Relaxed structures from a DFT study of a Si dangling bond (backed by three N) near the interface of Si3N4 on the polar faces of Al0.25Ga0.75N

They can include metastable forms and reference structures, such as a clean host or a free molecule. Learned potentials proposed many of the starting structures, and made any amorphous part.

A reaction's end (Al20FGa55H21N146Si50, net moment 1 μB), relaxed in HSE06:
293
Lattice="11.4786 0 0 -0.4415 11.4701 0 -0.3003 -0.2072 23.7841" pbc="T T T"
H 7.296 10.316 0.023
N 10.202 1.202 0.478
N 0.043 6.632 0.537
N 9.178 4.409 0.683
N 6.996 1.98 0.804
N 3.835 2.713 0.838
N 0.754 3.522 0.841
N 6.092 5.026 0.77
N 2.127 8.9 0.849
N 10.566 9.681 0.831
N 4.309 11.075 0.774
N 8.309 7.372 0.923
N 5.247 8.041 0.919
N 1.64 0.415 0.961
N 3.103 5.806 0.967
N 7.474 10.42 1.01
Ga 8.747 2.498 1.248
Ga 10.144 7.858 1.337
Al 9.255 10.97 1.322
Ga 6.542 0.274 1.427
Ga 3.367 0.892 1.44
Al 0.409 1.678 1.361
Ga 5.691 3.19 1.402
Ga 10.956 4.872 1.399
Ga 7.837 5.573 1.446
Ga 1.791 7.051 1.378
Al 0.842 10.189 1.427
Ga 2.583 4.094 1.462
Al 4.767 6.268 1.459
Ga 6.991 8.631 1.548
Ga 3.904 9.329 1.499
N 9.231 10.937 3.239
N 0.361 1.756 3.276
N 8.796 2.515 3.256
N 10.967 4.846 3.311
N 10.105 7.84 3.297
N 0.864 10.075 3.334
N 6.53 0.204 3.374
N 3.497 0.954 3.386
N 5.665 3.32 3.36
N 2.578 4.053 3.408
N 7.829 5.546 3.369
N 4.83 6.328 3.378
N 1.736 7.112 3.374
N 3.901 9.32 3.424
N 6.952 8.612 3.455
Ga 1.69 0.446 3.92
Ga 10.101 1.242 3.945
Ga 7.001 2.012 3.931
Al 3.044 5.828 3.923
Ga 10.55 9.646 3.935
Ga 3.907 2.754 3.991
Ga 0.806 3.52 3.968
Ga 9.206 4.286 3.954
Al 6.092 5.054 3.978
Ga -0.03 6.607 3.996
Ga 8.334 7.341 3.981
Al 5.219 8.078 4.018
Al 2.142 8.853 4.001
Ga 7.457 10.434 3.973
Ga 4.348 11.142 4.038
N 3.002 5.841 5.85
N 1.697 0.459 5.893
N 10.1 1.226 5.897
N 6.991 1.956 5.903
N 3.898 2.749 5.932
N 0.777 3.543 5.922
N 9.255 4.298 5.903
N 6.111 5.041 5.863
N -0.029 6.557 5.945
N 8.338 7.358 5.917
N 5.196 8.127 5.896
N 2.167 8.851 5.901
N 10.538 9.649 5.885
N 7.426 10.454 5.924
N 4.372 11.128 5.988
Al 6.551 0.212 6.534
Ga 8.765 2.497 6.516
Ga 5.672 3.256 6.535
Ga 2.572 4.05 6.523
Al 10.986 4.8 6.526
Ga 7.877 5.556 6.501
Ga 4.777 6.318 6.517
Al 1.725 7.092 6.493
Ga 10.116 7.872 6.536
Ga 6.979 8.642 6.508
Al 3.898 9.363 6.526
Ga 0.834 10.145 6.55
Ga 9.214 10.915 6.546
Ga 3.456 0.963 6.565
Ga 0.388 1.736 6.559
N 6.54 0.214 8.438
N 10.994 4.788 8.421
N 7.83 5.55 8.436
N 1.729 7.093 8.382
N 3.925 9.327 8.415
N 3.426 0.998 8.526
N 0.419 1.698 8.528
N 8.76 2.5 8.457
N 5.635 3.281 8.492
N 2.614 4.005 8.483
N 4.83 6.313 8.476
N 10.108 7.909 8.477
N 6.949 8.624 8.451
N 0.848 10.188 8.521
N 9.214 10.912 8.498
Ga 9.202 4.308 9.033
Ga -0.036 6.601 9.027
Ga 8.316 7.357 9.019
Al 5.226 8.087 9.03
Ga 10.09 1.234 9.111
Ga 6.984 1.997 9.095
Al 3.9 2.755 9.103
Ga 0.846 3.513 9.13
Al 6.109 5.03 9.053
Ga 3.024 5.813 9.091
Ga 2.156 8.855 9.11
Ga 7.429 10.406 9.088
Ga 4.314 11.132 9.066
Al 1.72 0.451 9.167
Ga 10.562 9.691 9.193
N 6.13 4.997 10.946
N -0.016 6.64 10.95
N 8.345 7.378 10.927
N 5.214 8.083 10.917
N 3.904 2.762 11.002
N 9.198 4.31 10.957
N 2.966 5.84 11.037
N 4.268 11.045 11.005
N 1.688 0.449 11.089
N 10.07 1.293 11.055
N 7.041 1.979 11.066
N 0.821 3.493 11.126
N 2.179 8.805 11.077
N 7.432 10.409 11.051
N 10.559 9.751 11.212
Ga 10.973 4.863 11.525
Ga 6.467 0.165 11.595
Al 0.356 1.705 11.646
Al 8.789 2.577 11.583
Ga 5.67 3.226 11.632
Ga 7.862 5.617 11.585
Ga 4.784 6.269 11.555
Ga 10.099 7.896 11.606
Ga 6.985 8.592 11.566
Al 3.928 9.262 11.6
Ga 3.476 0.963 11.705
Al 1.671 7.07 11.677
Ga 2.605 4.054 11.779
Ga 9.133 11.024 11.756
Ga 0.944 10.115 11.867
H 0.241 1.502 13.225
H 3.703 1.115 13.287
N 6.097 0.022 13.428
N 8.949 2.944 13.391
N 10.807 5.197 13.452
N 8.083 5.764 13.498
N 5.009 6.104 13.451
N 1.389 7.157 13.549
N 9.989 7.809 13.498
N 6.978 8.273 13.453
N 4.052 8.689 13.549
N 5.564 3.137 13.73
N 2.944 4.279 13.654
N 9.025 0.001 13.81
N 1.569 9.833 13.817
H -0.009 4.532 13.877
Si 9.165 4.566 13.927
H 4.26 9.62 13.941
H 6.53 3.397 13.959
Si 8.393 7.407 14.011
Si 5.483 7.615 14.039
Si -0.215 6.839 14.117
Si 4.541 4.656 14.211
H 0.46 2.639 14.309
Si 2.38 8.349 14.313
H 9.321 10.977 14.362
Si 5.615 1.353 14.459
Si 6.958 11.19 14.49
Si 8.848 1.722 14.57
N 0.564 3.381 15.01
Si 2.18 3.906 15.125
Si 0.9 10.604 15.116
N 7.268 1.385 15.15
N 1.531 0.804 15.388
N 10.675 10.653 15.538
N 9.245 4.337 15.595
N 3.373 2.745 15.711
N 5.676 7.672 15.744
N 8.462 7.855 15.719
N 4.663 0.476 15.772
N 10.104 1.84 15.774
N 6.592 10.183 15.793
N 4.661 4.853 15.94
N -0.391 6.792 15.871
Si 10.636 3.456 16.03
H 7.031 3.965 15.982
N 2.803 8.051 16.004
Si -0.093 0.808 16.142
Si 3.029 1.185 16.149
H 9.081 5.127 16.201
N 1.932 5.255 16.25
Si 7.029 8.589 16.291
Si 4.366 7.931 16.744
Si 4.532 3.361 16.842
Si 9.804 7.588 16.752
N 1.283 10.021 16.754
Si 5.27 10.869 16.778
H 6.395 2.056 16.94
Si 0.487 5.755 17.008
Si 3.418 5.406 17.058
Si -0.365 10.199 17.156
Si 2.51 9.163 17.449
N 4.241 9.579 17.379
N 11.077 4.212 17.477
N 5.668 2.357 17.591
F 6.809 6 17.665
N 2.59 1.362 17.793
N 10.299 8.916 17.796
N -0.141 0.314 17.867
N 6.84 0.128 18.037
N 9.42 6.433 17.956
N 4.018 6.717 17.958
N 7.083 8.778 18.008
N 3.49 4.018 18.064
H 2.023 0.63 18.191
N 0.618 6.755 18.44
H 8.755 2.152 18.541
Si 7.996 5.982 18.707
Si 7.366 10.369 18.732
Si 2.678 2.736 18.799
Si 10.092 3.886 18.922
Si 5.896 1.282 19.017
N 9.665 2.211 18.987
N 8.382 4.427 19.24
Si 10.595 6.524 19.24
N 2.114 8.851 19.191
Si 10.371 0.683 19.283
N 8.977 10.676 19.36
Si 10.109 9.302 19.494
Si 6.503 8.134 19.563
Si 4.276 6.279 19.67
N 4.979 -0.065 19.818
N 1.308 3.034 19.836
Si 1.617 7.269 19.79
N 10.954 4.987 19.94
N 3.822 2.296 19.98
N 5.427 4.907 20.043
N 2.57 5.862 20.14
N 7.503 6.868 20.099
N 4.901 7.926 20.121
N 6.4 2.484 20.232
N 9.902 7.779 20.178
N 6.642 9.758 20.173
Si 7.107 4.05 20.311
N 2.141 0.322 20.366
N -0.024 9.893 20.444
Si 1.721 10.066 20.429
Si 1.144 4.663 20.481
Si 4.896 3.37 20.62
Si 3.773 0.735 20.659
Si 4.785 9.742 20.656
Si 1.132 1.602 20.913
N 10.994 0.935 21.007
H -0.381 10.704 20.962
Si 8.698 7.379 21.328
N 0.7 7.361 21.4
H 0.157 8.222 21.351
N 3.142 9.888 21.525
Si 7.263 10.093 21.771
N 8.378 0.276 22.026
N 7.348 4.323 22.046
N 0.78 4.829 22.193
N 9.547 6.029 22.215
N 8.199 8.743 22.18
H 7.573 0.825 22.345
N 4.069 0.94 22.337
N 4.508 3.642 22.276
N 5.534 10.149 22.258
Si 9.815 1.254 22.383
N 1.67 2.297 22.402
N 10.111 3.035 22.387
H 5.466 6.14 22.401
Si -0.163 6.238 22.497
Si 8.96 4.405 22.696
Si 5.762 4.75 22.8
Si 4.054 10.827 22.808
Si 3.423 2.411 22.902
Si 0.371 3.349 22.902
H 1.896 8.682 23.613
H 10.22 9.457 23.593
H 7.954 7.328 23.698
H 4.976 7.885 23.684
